AgHgH3 (Pm-3m)

AgHgH3 was built from NaZnH3 (Pm-3m; itself a randomly generated crystal) by replacing Zn by Hg, then replacing Na by Ag.

Structure relaxed by PBEsol in the program Quantum ESPRESSO. Relaxed separately: the machine-learned potential PET-MAD-S 1.6 and r2SCAN (VASP).

Computing times, on virtual CPUs of a shared server
Method | k-points | One run
PBEsol (Quantum ESPRESSO) | 10×10×10 | 75 s on 1 CPU
r2SCAN (VASP) | 10×10×10 | not given
PET-MAD-S 1.6 | n/a | under 1 s on 1 CPU
One run is the wall time to compute the 5-atom cell from scratch, at fixed geometry with those k-points, plus any analysis of its bands, orbitals and charges, which differs between methods.

A machine-learned potential finds that this structure, once disturbed, distorts and gains at least 336 meV per atom. The density of states is a broadened average over interpolated bands, and can be 20% or more from the value at the Fermi level itself. PBEsol: This metal's phonons change too much with the k-mesh or smearing to give.

The crystal is cubic (Pm-3m). Its primitive cell in POSCAR format:
AgHgH3
1.0
3.8457 0 0
0 3.8457 0
0 0 3.8457
H Ag Hg
3 1 1
Direct
0.5 0 0.5
0 0.5 0.5
0.5 0.5 0
0 0 0
0.5 0.5 0.5

Formation energy (eV/atom): PBEsol gives 0.633, PET-MAD-S 1.6 gives 0.737
Volume per atom (Å³): PBEsol gives 11.38, PET-MAD-S 1.6 gives 11.60, r2SCAN gives 11.78
Density of states at E_F (states/eV per atom): PBEsol gives 0.20, r2SCAN gives 0.16

It has no band gap in PBEsol.

At 0 K, PBEsol finds it unstable, with imaginary vibration at the zone centre (down to 126i cm⁻¹). In PBEsol it is unstable against its elements.